Relaxed point defects in AgSbO3 (R-3)

Each is one defect in a periodic cell, named by the atoms that it adds and removes. Nearby atoms may have rearranged, and its site needn't be the most stable one. Unless it was free, the lattice is the bulk crystal's, which may come from another functional.

O in place of one Sb atom (Ag12O37Sb11, charge -2, atomic moments summing to 0.9 μB), loosely relaxed in r2SCAN:
60
Lattice="2.6707 7.7096 -5.591 -5.3414 6.1677 5.591 5.3414 6.1677 5.591" pbc="T T T"
Ag 2.79 7.767 -2.694
O 1.62 6.24 -1.494
O 1.838 9.434 -1.548
O 4.242 10.998 -1.23
O -1.127 11.205 -1.099
O 1.508 12.259 -1.122
Sb 0.172 6.216 -0.303
Sb 2.483 10.698 -0.292
Sb -0.023 3.103 0.019
Sb 5.215 12.247 -0.001
Sb -0.089 12.408 0.109
O 2.472 7.875 0.666
O 0.666 4.709 0.998
O 1.053 7.619 1.031
O 0.926 11.002 1.03
O 3.541 11.883 1.031
O -1.343 6.507 1.067
O 2.86 9.171 1.125
O -1.968 9.355 1.113
O 6.245 10.891 1.064
O 5.886 13.798 1.061
O 1.017 1.821 1.161
O -1.78 12.184 1.177
O 0.6 13.937 1.188
Ag 2.626 4.86 2.113
Ag 5.109 9.1 2.2
Ag -2.451 4.695 2.312
Ag 2.695 13.701 2.336
Ag 0.045 9.292 2.418
Ag -0.037 6.314 3.144
Ag 2.617 10.796 3.229
Ag 5.13 15.68 3.167
Ag -2.516 10.683 3.283
Ag 0.052 15.285 3.38
O 4.323 13.705 4.344
O 1.942 6.095 4.438
O 4.35 7.919 4.438
O 4.645 10.743 4.443
O 1.598 8.945 4.46
O -3.707 9.044 4.499
O 2.127 15.41 4.487
O 1.535 18.262 4.479
O -3.346 6.244 4.573
O -1.011 7.992 4.578
O -0.593 10.775 4.631
O 1.798 12.544 4.57
O -0.847 13.658 4.58
Sb 2.68 7.621 5.499
Sb -2.676 7.789 5.647
Sb 2.8 13.903 5.64
Sb 2.599 17.005 5.588
Sb 0.061 9.267 5.741
Sb 0.064 12.403 5.658
O 3.653 8.974 6.646
O 1.08 7.863 6.734
O 0.901 10.769 6.694
O -1.615 9.017 6.838
O 1.23 13.662 6.797
O -1.124 12.463 7.213
Ag 0.224 12.263 8.868

Ag in place of one O atom (Ag13O35Sb12, charge +1), loosely relaxed in r2SCAN:
60
Lattice="2.6707 7.7096 -5.591 -5.3414 6.1677 5.591 5.3414 6.1677 5.591" pbc="T T T"
Ag 3.104 7.592 -3.148
Ag 0.518 8.526 -2.438
O 1.637 12.093 -1.194
O 4.307 11.07 -1.076
O 1.721 6.453 -1.031
O 2.113 9.203 -1.04
Sb -0.042 12.306 -0.117
Sb 0.047 6.198 0.012
Sb 2.645 10.814 -0.026
Sb -0.005 3.116 0.099
Sb 5.27 12.393 0.073
Sb 2.715 7.738 0.189
O 0.959 11 1.033
O -1.697 12.106 1.003
O 0.556 13.846 0.983
O 1.038 1.735 1.086
O -2.099 9.331 1.125
O 6.326 11.063 1.142
O 3.609 12.152 1.143
O 6.008 13.941 1.082
O 0.638 4.666 1.178
O 3.777 6.414 1.22
O -1.552 6.493 1.179
O 1.034 7.478 1.212
O 3.282 9.351 1.216
Ag -2.544 4.827 2.243
Ag 2.459 13.841 2.338
Ag 2.681 4.595 2.354
Ag 5.383 9.238 2.381
Ag -0.018 9.314 2.363
Ag -0.027 15.491 3.248
Ag 0.035 6.18 3.29
Ag -2.665 10.834 3.28
Ag 2.706 10.773 3.28
Ag 4.022 16.749 3.329
O -3.317 6.164 4.331
O 1.995 6.219 4.532
O -1.011 7.996 4.451
O 4.301 8.046 4.489
O -3.746 9.073 4.474
O 1.583 9.066 4.528
O -0.646 10.805 4.53
O 4.729 10.821 4.543
O 1.71 12.555 4.521
O 4.333 13.693 4.531
O 2.005 15.355 4.452
O 1.514 18.304 4.45
O -1.013 13.7 4.576
Sb -2.701 7.703 5.471
Sb 2.661 7.775 5.572
Sb 0.034 12.344 5.593
Sb 2.545 16.977 5.558
Sb -0.043 9.265 5.67
Sb 2.692 13.892 5.67
O -1.7 8.944 6.722
O 1.041 7.995 6.815
O 3.665 9.043 6.762
O 0.61 10.803 6.769
O 1.046 13.626 6.751
Ag -0.099 12.406 8.893

Ag in place of one O atom (Ag13O35Sb12, charge +3), loosely relaxed in r2SCAN:
60
Lattice="2.6707 7.7096 -5.591 -5.3414 6.1677 5.591 5.3414 6.1677 5.591" pbc="T T T"
Ag 2.696 7.704 -3.296
Ag 0.107 9.085 -2.407
O 1.665 6.45 -1.16
O 2.035 9.194 -1.151
O 1.496 12.034 -1.195
O 4.337 11.059 -1.128
Sb 2.652 10.748 -0.113
Sb 0.033 6.16 -0.046
Sb 2.702 7.69 0.042
Sb -0.026 3.091 0.102
Sb 5.228 12.383 0.091
Sb 0.171 12.495 0.207
O -1.586 12.031 0.965
O 3.524 12.14 1.05
O 1.067 1.77 1.133
O 0.631 4.647 1.142
O 3.787 6.372 1.072
O 1.065 7.411 1.13
O 3.287 9.282 1.078
O 1.044 11.007 1.116
O 5.893 13.94 1.127
O -1.577 6.383 1.155
O 0.7 14.061 1.184
O -2.089 9.263 1.295
O 6.16 11.077 1.345
Ag -2.622 4.659 2.35
Ag 2.706 4.673 2.314
Ag 0.094 9.179 2.263
Ag 5.193 9.092 2.419
Ag 2.793 13.907 2.415
Ag 3.134 16.964 2.981
Ag 2.734 10.818 3.247
Ag 0.032 6.179 3.252
Ag -0.003 15.461 3.28
Ag -2.686 10.794 3.487
O -0.534 10.834 4.336
O 2.066 6.135 4.424
O -1.057 7.975 4.376
O -3.794 9.016 4.439
O 1.636 9.011 4.354
O 1.732 12.689 4.428
O -1.04 13.677 4.422
O -3.288 6.098 4.538
O 4.361 7.944 4.499
O 4.702 10.776 4.514
O 4.339 13.745 4.554
O 2.133 15.507 4.571
O 1.64 18.246 4.665
Sb 2.659 7.728 5.475
Sb -2.686 7.793 5.508
Sb 0 9.283 5.463
Sb 0.049 12.377 5.467
Sb 2.718 13.866 5.717
Sb 2.415 16.921 5.927
O 0.987 7.952 6.6
O -1.643 9.117 6.6
O 0.686 10.8 6.599
O 3.619 8.992 6.723
O 1.018 13.632 6.707
Ag -0.002 12.255 8.883

Ag in place of one O atom (Ag13O35Sb12, charge +2, atomic moments summing to 0.8 μB), loosely relaxed in r2SCAN:
60
Lattice="2.6707 7.7096 -5.591 -5.3414 6.1677 5.591 5.3414 6.1677 5.591" pbc="T T T"
Ag 2.849 7.596 -3.249
Ag 0.333 8.713 -2.428
O 1.653 6.456 -1.097
O 2.046 9.21 -1.055
O 4.306 11.071 -1.117
O 1.546 12.052 -1.124
Sb -0.002 6.177 -0.017
Sb 2.68 10.77 -0.029
Sb 5.292 12.393 0.04
Sb -0.036 3.107 0.087
Sb 2.675 7.702 0.131
Sb 0.14 12.467 0.204
O -1.614 12.083 0.988
O 1.035 1.763 1.117
O -2.109 9.322 1.101
O 6.379 11.098 1.115
O 3.646 12.118 1.114
O 5.973 13.96 1.074
O 0.598 4.66 1.162
O -1.609 6.439 1.169
O 3.735 6.374 1.158
O 1.001 7.453 1.168
O 3.301 9.291 1.161
O 1.071 11.04 1.187
O 0.67 14.039 1.184
Ag 2.662 4.604 2.335
Ag -0.082 9.225 2.283
Ag -2.583 4.759 2.355
Ag 5.355 9.304 2.355
Ag 2.757 13.829 2.404
Ag 3.632 16.738 3.067
Ag 0.016 6.152 3.262
Ag -2.725 10.822 3.276
Ag 2.7 10.829 3.282
Ag -0.1 15.434 3.275
O -1.052 7.973 4.399
O 1.588 9.04 4.395
O -0.642 10.824 4.418
O 1.946 15.354 4.441
O 1.546 18.343 4.416
O -3.264 6.11 4.517
O 1.986 6.186 4.48
O 4.328 7.996 4.474
O -3.781 9.049 4.458
O 4.706 10.797 4.508
O 1.668 12.589 4.5
O -1.076 13.669 4.502
O 4.274 13.686 4.527
Sb -2.694 7.783 5.512
Sb 2.647 7.763 5.486
Sb -0.04 9.283 5.524
Sb -0.01 12.347 5.545
Sb 2.571 16.978 5.515
Sb 2.639 13.876 5.688
O -1.674 9.069 6.641
O 0.994 7.971 6.652
O 3.607 9.047 6.709
O 0.629 10.786 6.668
O 0.983 13.619 6.754
Ag 0.027 12.385 8.872

Ag in place of one Sb atom (Ag13O36Sb11, charge -4), loosely relaxed in r2SCAN:
60
Lattice="2.6707 7.7096 -5.591 -5.3414 6.1677 5.591 5.3414 6.1677 5.591" pbc="T T T"
Ag 2.63 7.764 -2.903
Ag 0.033 9.277 -2.294
O 1.412 6.269 -1.426
O 2.038 9.519 -1.322
O 4.352 11.087 -1.155
O -1.042 11.105 -1.12
O 1.573 12.297 -1.081
Sb 0.02 6.165 -0.137
Sb 2.63 10.834 -0.088
Sb -0.028 3.074 0.042
Sb 5.333 12.341 0.024
Sb -0.056 12.399 0.072
Ag 2.714 7.645 0.237
O -1.678 6.298 1.012
O 3.61 12.327 0.951
O 1.028 1.766 1.132
O 0.6 4.6 1.088
O -2.017 9.302 1.102
O 6.348 10.985 1.093
O 0.955 11.1 1.099
O -1.748 12.159 1.11
O 6.033 13.882 1.071
O 0.75 7.322 1.232
O 0.56 13.951 1.167
O 3.229 9.693 1.345
Ag 5.223 9.128 2.234
Ag 2.589 4.667 2.26
Ag 0.138 9.246 2.263
Ag -2.546 4.62 2.375
Ag 2.618 13.848 2.383
Ag 0.035 6.185 3.169
Ag 2.6 10.858 3.208
Ag -2.626 10.828 3.286
Ag -0.12 15.357 3.358
O 2.117 6.138 4.404
O 1.621 8.916 4.417
O -0.856 13.512 4.418
O 4.25 13.695 4.42
O -3.345 6.209 4.517
O -1.02 7.917 4.507
O 4.371 7.916 4.472
O -3.717 9.038 4.487
O -0.593 10.683 4.489
O 4.588 10.7 4.516
O 1.724 12.539 4.487
O 2.047 15.403 4.477
O 1.622 18.263 4.462
Sb 2.696 7.661 5.51
Sb 2.651 16.971 5.549
Sb -2.678 7.756 5.586
Sb 0.051 9.2 5.633
Sb 0.038 12.289 5.576
Sb 2.696 13.867 5.63
O 0.9 10.695 6.57
O 1.066 7.841 6.685
O 3.654 8.949 6.7
O -1.613 8.998 6.745
O 1.093 13.641 6.717
O -1.235 12.296 7.027
Ag 0.128 12.286 8.827

Ag in place of one Sb atom (Ag13O36Sb11, charge -3, atomic moments summing to 0.9 μB), loosely relaxed in r2SCAN:
60
Lattice="2.6707 7.7096 -5.591 -5.3414 6.1677 5.591 5.3414 6.1677 5.591" pbc="T T T"
Ag 2.631 7.778 -2.969
Ag 0.035 9.301 -2.298
O 1.531 6.327 -1.305
O 2.048 9.431 -1.302
O 4.35 11.058 -1.157
O -1.046 11.104 -1.13
O 1.582 12.252 -1.102
Sb 0.028 6.169 -0.127
Sb 2.631 10.791 -0.102
Sb -0.027 3.085 0.026
Sb 5.327 12.33 0.018
Sb -0.045 12.387 0.057
Ag 2.69 7.61 0.216
O -1.63 6.348 1.04
O 3.611 12.253 0.97
O 1.025 1.775 1.114
O 0.595 4.616 1.088
O -2.019 9.3 1.091
O 6.352 10.99 1.099
O 0.968 11.076 1.081
O -1.731 12.141 1.11
O 6.005 13.88 1.074
O 0.856 7.344 1.217
O 0.564 13.943 1.152
O 3.199 9.588 1.312
Ag 5.234 9.134 2.214
Ag 2.594 4.645 2.267
Ag 0.109 9.25 2.267
Ag -2.55 4.633 2.364
Ag 2.634 13.826 2.354
Ag 0.038 6.194 3.17
Ag 2.599 10.826 3.188
Ag -2.628 10.832 3.279
Ag -0.111 15.323 3.347
O 2.097 6.137 4.414
O 1.609 8.939 4.429
O 4.272 13.683 4.417
O -3.336 6.199 4.499
O -1.02 7.932 4.496
O 4.35 7.946 4.458
O -3.719 9.045 4.471
O -0.605 10.721 4.513
O 4.636 10.737 4.481
O 1.696 12.552 4.482
O 2.052 15.398 4.465
O 1.614 18.262 4.457
O -0.936 13.588 4.559
Sb 2.688 7.671 5.512
Sb 2.648 16.973 5.542
Sb -2.685 7.751 5.567
Sb 0.038 9.212 5.642
Sb 0.039 12.295 5.617
Sb 2.698 13.873 5.62
O 0.853 10.712 6.62
O 1.064 7.86 6.694
O -1.627 8.993 6.736
O 3.656 8.971 6.689
O 1.114 13.623 6.739
O -1.284 12.356 7.032
Ag 0.09 12.311 8.842

Sb in place of one O atom (Ag12O35Sb13, charge +1), loosely relaxed in r2SCAN:
60
Lattice="2.6707 7.7096 -5.591 -5.3414 6.1677 5.591 5.3414 6.1677 5.591" pbc="T T T"
Ag 2.695 7.784 -3.272
Ag -0.284 9.911 -1.285
O 1.557 6.549 -1.153
O 1.961 9.32 -1
O 4.471 11.048 -1.038
O 1.74 12.18 -0.958
Sb 0 3.107 0.006
Sb -0.053 6.198 -0.043
Sb 2.813 10.813 0.035
Sb 2.625 7.715 0.062
Sb 5.459 12.388 0.137
Sb 0.137 12.398 0.272
O 3.63 6.224 0.97
O 1.104 1.827 1.066
O 0.656 4.663 1.072
O -1.681 6.244 1.145
O 3.366 9.221 1.132
O 0.726 14.068 1.103
O 0.995 7.419 1.182
O 3.807 12.098 1.204
O 5.963 14.007 1.187
O 1.263 11.118 1.329
O 6.489 11.121 1.276
O -1.498 12.126 1.352
O -2.277 9.114 1.474
Ag -0.044 9.317 1.92
Ag 2.738 4.409 2.295
Ag 5.389 9.262 2.283
Ag 2.734 13.805 2.46
Ag -2.477 4.482 2.577
Ag 0.215 5.969 3.2
Ag 0.094 15.443 3.221
Ag 2.741 10.833 3.3
Ag -2.833 10.91 3.392
O -1.094 7.789 4.134
O -0.578 10.822 4.114
O 1.669 8.899 4.237
O -3.811 8.971 4.313
O 4.734 10.813 4.442
O -1.12 13.704 4.431
O -3.344 6.003 4.538
O 2.122 6.125 4.515
O 4.345 7.959 4.457
O 1.634 12.603 4.485
O 4.217 13.802 4.646
O 1.795 18.337 4.633
O 1.891 15.34 4.746
Sb -0.072 9.172 5.06
Sb -2.718 7.695 5.365
Sb -0.093 12.302 5.391
Sb 2.695 7.729 5.529
Sb 2.552 13.799 5.834
Sb 2.782 16.893 5.808
O -1.669 9.122 6.245
O 0.571 10.619 6.366
O 0.889 8.026 6.529
O 3.638 9.097 6.624
O 0.857 13.362 6.815
Sb 0.397 9.444 8.127
Ag -0.082 12.348 8.843

Sb in place of one O atom (Ag12O35Sb13, charge +3), loosely relaxed in r2SCAN:
60
Lattice="2.6707 7.7096 -5.591 -5.3414 6.1677 5.591 5.3414 6.1677 5.591" pbc="T T T"
Ag 2.964 7.851 -3.083
O 4.147 11.039 -1.263
O 1.267 11.882 -1.166
O 1.907 9.188 -1.038
O 1.638 6.381 -0.932
Sb 5.273 12.3 -0.199
Sb 2.589 10.778 -0.047
Sb 0.044 3.151 0.107
Sb 0.011 6.189 0.227
Sb 2.662 7.722 0.176
Sb -0.089 12.394 0.313
O 6.347 11.035 0.888
O 3.638 12.193 0.947
O 6.027 13.87 0.864
O 1.052 1.808 1.128
O 3.284 9.346 1.148
O -2.12 9.39 1.137
O 3.787 6.426 1.181
O 0.627 13.981 1.191
O -1.656 6.511 1.268
O 1.064 7.46 1.338
O 1.092 11.11 1.273
O -1.753 12.142 1.346
O 0.539 4.63 1.35
Ag 2.699 4.607 2.223
Ag -0.108 9.254 2.337
Ag 5.407 9.398 2.288
Ag 2.622 13.768 2.369
Ag 5.474 13.655 2.877
Sb 5.204 16.398 2.871
Ag -2.683 10.861 3.237
Ag 2.745 10.872 3.286
Ag -0.194 6.008 3.449
Ag 0.111 15.476 3.372
O 1.54 18.295 4.237
O 1.981 6.194 4.325
O 2.222 15.391 4.345
O -0.97 7.948 4.515
O 4.34 8.136 4.463
O -3.69 9.124 4.52
O 1.592 9.062 4.46
O -0.627 10.826 4.502
O 1.712 12.659 4.499
O -1.082 13.733 4.533
O -3.36 6.145 4.608
O 4.681 10.858 4.67
O 4.417 13.708 4.697
Sb 2.668 7.708 5.369
Sb 2.715 17.065 5.431
Sb 0.017 12.407 5.529
Sb -2.657 7.771 5.565
Sb -0.002 9.318 5.636
Sb 2.677 13.969 5.694
O -1.606 9.011 6.743
O 0.702 10.857 6.673
O 1.202 8.071 6.818
O 3.653 8.92 6.787
O 1.014 13.659 6.752
Ag 2.275 11.418 8.109
Ag -0.218 12.504 8.846

Sb in place of one O atom (Ag12O35Sb13, charge +5), loosely relaxed in r2SCAN:
60
Lattice="2.6707 7.7096 -5.591 -5.3414 6.1677 5.591 5.3414 6.1677 5.591" pbc="T T T"
Ag 3.019 7.548 -3.195
Ag 0.5 8.59 -2.452
O 1.68 6.453 -1.081
O 4.32 11.02 -1.033
O 1.499 12.013 -0.984
O 1.962 9.202 -0.921
Sb 0.026 6.147 -0.03
Sb -0.033 3.124 0.055
Sb 2.688 10.732 0.069
Sb 5.288 12.346 0.11
Sb 2.68 7.67 0.18
Sb 0.214 12.453 0.422
O -1.711 6.308 0.988
O -1.543 11.864 0.992
O 5.9 14.006 1.049
O 3.825 6.302 1.115
O 3.629 12.153 1.144
O 0.908 1.797 1.204
O 0.54 4.629 1.181
O 1.024 7.336 1.239
O -2.131 9.187 1.172
O 3.322 9.233 1.23
O 6.283 11.057 1.301
O 1.153 11.046 1.387
O 0.591 14.068 1.413
Ag -0.035 9.152 2.202
Ag 2.833 13.94 2.347
Ag 2.609 4.578 2.351
Ag 5.364 9.082 2.368
Ag -2.655 6.189 2.823
Ag 0.066 5.941 3.307
Ag 2.736 10.777 3.341
Ag -2.773 10.796 3.397
Ag 0.02 15.514 3.397
O 1.471 8.886 4.298
O 1.641 12.661 4.313
O 2.076 6.056 4.381
O -0.621 10.809 4.384
O 2.205 15.485 4.394
O -1.14 7.786 4.521
O 4.318 8.01 4.48
O -3.767 8.971 4.502
O 4.759 10.778 4.458
O -1.105 13.7 4.483
O 4.362 13.675 4.499
O 1.655 18.259 4.621
O -3.386 6.056 4.792
Sb 2.615 7.67 5.334
Sb -0.137 9.222 5.422
Sb 0.015 12.38 5.419
Sb 2.684 13.863 5.521
Sb -2.775 7.767 5.703
Sb 2.466 16.873 5.757
O 3.431 9.146 6.578
O 0.778 10.682 6.55
O 1.046 13.577 6.633
O 1.075 8.13 6.73
O -1.675 9.118 6.661
Sb 1.983 9.666 7.852
Ag -0.309 12.308 8.825

Sb in place of one O atom (Ag12O35Sb13, charge -1), loosely relaxed in r2SCAN:
60
Lattice="2.6707 7.7096 -5.591 -5.3414 6.1677 5.591 5.3414 6.1677 5.591" pbc="T T T"
Ag 3.065 7.646 -3.257
Ag 0.488 8.443 -2.464
O 1.574 6.563 -1.092
O 4.381 11.011 -0.952
O 2.089 9.315 -0.93
O 1.911 12.308 -0.836
Sb -0.003 3.122 0.029
Sb -0.059 6.203 -0.014
Sb 0.092 12.343 0.096
Sb 5.357 12.397 0.102
Sb 2.626 7.761 0.174
Sb 2.757 10.842 0.158
O 6.093 13.997 1.005
O 0.594 4.694 1.128
O 3.614 6.317 1.1
O 1.047 1.852 1.152
O -1.666 6.44 1.157
O 0.928 7.487 1.191
O -2.225 9.206 1.183
O 6.427 11.101 1.192
O -1.63 11.997 1.151
O 0.575 13.95 1.194
O 3.325 9.26 1.289
O 1.181 11.122 1.342
O 3.811 12.136 1.304
Ag -0.141 9.392 2.186
Ag 5.444 9.242 2.336
Ag 2.68 14.023 2.342
Ag 2.692 4.533 2.381
Ag -0.09 15.513 3.241
Ag 0.02 6.113 3.254
Ag -2.802 10.922 3.257
Ag 2.711 10.881 3.356
Sb 4.558 16.831 3.645
O 1.603 9.026 4.307
O 2.066 6.146 4.444
O -1.058 7.949 4.389
O 4.396 7.988 4.385
O -0.712 10.759 4.352
O -3.706 9.105 4.499
O 4.757 10.816 4.458
O 1.552 12.573 4.461
O 4.13 13.578 4.501
O -1.145 13.686 4.513
O 1.525 18.282 4.471
O -3.317 6.213 4.557
O 1.743 15.302 4.601
Sb 2.696 7.762 5.402
Sb -2.679 7.746 5.548
Sb -0.013 9.227 5.486
Sb -0.121 12.294 5.484
Sb 2.603 16.92 5.542
Sb 2.519 13.842 5.674
O 1.031 7.892 6.512
O 3.629 9.091 6.567
O 0.562 10.78 6.55
O -1.632 9.016 6.654
O 0.888 13.495 6.759
Ag 2.635 11.115 7.851
Ag 0.099 12.096 8.831

Sb in place of one O atom (Ag12O35Sb13, charge +2, atomic moments summing to 0.7 μB), loosely relaxed in r2SCAN:
60
Lattice="2.6707 7.7096 -5.591 -5.3414 6.1677 5.591 5.3414 6.1677 5.591" pbc="T T T"
Ag 2.683 7.745 -3.274
Ag -0.296 9.921 -1.258
O 1.566 6.528 -1.143
O 4.48 11.045 -1.08
O 1.95 9.307 -1.008
O 1.733 12.161 -0.988
Sb -0.008 3.11 0.044
Sb -0.055 6.198 -0.046
Sb 2.82 10.801 0.004
Sb 2.624 7.709 0.069
Sb 5.465 12.379 0.102
Sb 0.161 12.391 0.262
O 3.64 6.232 0.999
O 1.105 1.82 1.101
O 0.626 4.669 1.097
O -1.679 6.273 1.142
O 3.38 9.224 1.112
O 0.726 14.057 1.128
O 0.992 7.417 1.183
O 6.494 11.115 1.237
O 3.816 12.087 1.161
O 5.973 13.984 1.165
O 1.284 11.123 1.323
O -1.501 12.09 1.304
O -2.243 9.146 1.429
Ag -0.012 9.323 1.917
Ag 2.653 4.459 2.281
Ag 5.381 9.289 2.316
Ag 2.781 13.76 2.448
Ag -2.539 4.525 2.533
Ag 0.176 6.016 3.22
Ag 0.047 15.395 3.241
Ag 2.751 10.843 3.288
Ag -2.832 10.898 3.373
O -0.582 10.83 4.149
O -1.115 7.828 4.161
O 1.686 8.902 4.241
O -3.789 8.992 4.375
O -1.126 13.686 4.439
O -3.311 6.002 4.539
O 2.145 6.123 4.485
O 4.362 7.961 4.487
O 4.729 10.801 4.456
O 1.63 12.608 4.491
O 4.22 13.799 4.624
O 1.824 18.32 4.589
O 1.921 15.366 4.704
Sb -0.047 9.183 5.061
Sb -2.712 7.698 5.408
Sb -0.089 12.312 5.419
Sb 2.701 7.721 5.531
Sb 2.562 13.811 5.813
Sb 2.783 16.899 5.78
O -1.605 9.103 6.336
O 0.568 10.616 6.426
O 0.888 8.011 6.525
O 3.613 9.092 6.652
O 0.872 13.406 6.809
Sb 0.195 9.365 8.094
Ag -0.036 12.387 8.848

Sb in place of one O atom (Ag12O35Sb13, charge +4, atomic moments summing to 0.7 μB), loosely relaxed in r2SCAN:
60
Lattice="2.6707 7.7096 -5.591 -5.3414 6.1677 5.591 5.3414 6.1677 5.591" pbc="T T T"
Ag 3.017 7.621 -3.147
Ag 0.477 8.554 -2.449
O 1.668 6.443 -1.059
O 4.273 11.031 -1.065
O 1.936 9.208 -0.888
O 1.48 12.024 -0.911
Sb -0.023 3.128 0.035
Sb 0.003 6.158 -0.018
Sb 2.692 10.741 0.101
Sb 5.347 12.318 0.055
Sb 2.658 7.668 0.204
Sb 0.173 12.431 0.501
O -1.733 6.309 1.002
O 5.938 13.99 1.028
O 3.785 6.287 1.141
O -2.145 9.213 1.111
O 6.454 11.046 1.1
O 0.912 1.811 1.197
O 0.526 4.632 1.178
O 3.334 9.225 1.242
O -1.56 11.951 1.226
O 3.722 12.11 1.165
O 0.996 7.348 1.257
O 0.621 14.074 1.419
O 1.191 11.053 1.453
Ag -0.111 9.169 2.193
Ag 5.455 9.245 2.292
Ag 2.608 4.545 2.356
Ag 2.865 13.882 2.358
Ag -2.651 6.171 2.854
Ag 0.056 5.865 3.315
Ag -2.797 10.793 3.258
Ag 2.733 10.791 3.361
Ag -0.011 15.504 3.412
O 1.476 8.889 4.305
O 2.095 15.381 4.347
O 2.033 6.069 4.4
O -0.663 10.795 4.416
O 1.612 12.612 4.371
O 1.6 18.309 4.429
O -1.135 7.77 4.513
O 4.31 8.031 4.461
O -3.745 8.976 4.506
O 4.762 10.786 4.45
O -1.12 13.692 4.522
O 4.326 13.664 4.51
O -3.402 6.044 4.827
Sb 2.62 7.662 5.34
Sb -0.134 9.205 5.422
Sb -0.016 12.356 5.457
Sb 2.634 13.875 5.546
Sb 2.681 16.948 5.501
Sb -2.763 7.753 5.707
O 3.447 9.137 6.573
O 0.759 10.661 6.568
O 1.09 8.122 6.735
O -1.664 9.097 6.664
O 1.011 13.544 6.69
Sb 1.997 9.666 7.856
Ag -0.242 12.404 8.805

Sb in place of one Ag atom (Ag11O36Sb13, charge +2), loosely relaxed in r2SCAN:
60
Lattice="2.6707 7.7096 -5.591 -5.3414 6.1677 5.591 5.3414 6.1677 5.591" pbc="T T T"
Sb 2.675 7.726 -3.476
Ag -0.086 9.337 -2.296
O 1.701 6.413 -1.166
O 2.068 9.211 -1.17
O 4.368 11.011 -1.167
O 1.655 12.125 -1.158
O -0.99 11.073 -1.017
Sb 0.031 6.166 -0.091
Sb 2.69 10.789 -0.107
Sb -0.034 3.107 0.006
Sb 2.702 7.704 0.043
Sb 5.357 12.286 0.007
Sb 0.073 12.365 0.035
O 0.917 1.555 1.046
O 6.22 13.887 1.041
O 0.644 4.616 1.078
O -1.553 6.394 1.137
O 3.765 6.412 1.111
O 1.047 7.424 1.1
O 3.287 9.295 1.083
O 1.068 11.033 1.099
O 3.708 12.093 1.073
O -1.75 12.323 1.077
O -2.017 9.337 1.165
O 6.434 11.064 1.156
O 0.6 13.913 1.159
Ag 2.664 4.702 2.304
Ag 5.327 9.264 2.29
Ag 0.089 9.226 2.354
Ag 2.696 13.805 2.369
Ag 0.046 6.208 3.223
Ag 2.646 10.811 3.228
Ag -2.636 10.676 3.332
Ag 0.136 15.385 3.299
O -3.229 6.14 4.448
O 4.323 7.99 4.422
O 4.722 10.778 4.431
O -1.024 13.644 4.439
O 1.635 18.246 4.448
O 2.08 6.135 4.53
O -0.955 7.962 4.502
O -3.721 8.99 4.54
O 1.608 9.057 4.489
O -0.601 10.758 4.509
O 1.721 12.594 4.501
O 4.32 13.684 4.487
O 2.105 15.38 4.504
Sb -2.616 7.69 5.518
Sb 2.67 7.746 5.495
Sb 0.044 12.339 5.536
Sb 2.668 16.95 5.544
Sb 0.009 9.257 5.704
Sb 2.718 13.882 5.7
O 1.101 7.898 6.733
O -1.699 8.976 6.745
O 3.702 8.951 6.725
O 1.036 13.634 6.734
O 0.632 10.823 6.751
Ag 2.714 10.801 7.893
Ag 0.023 12.329 8.844
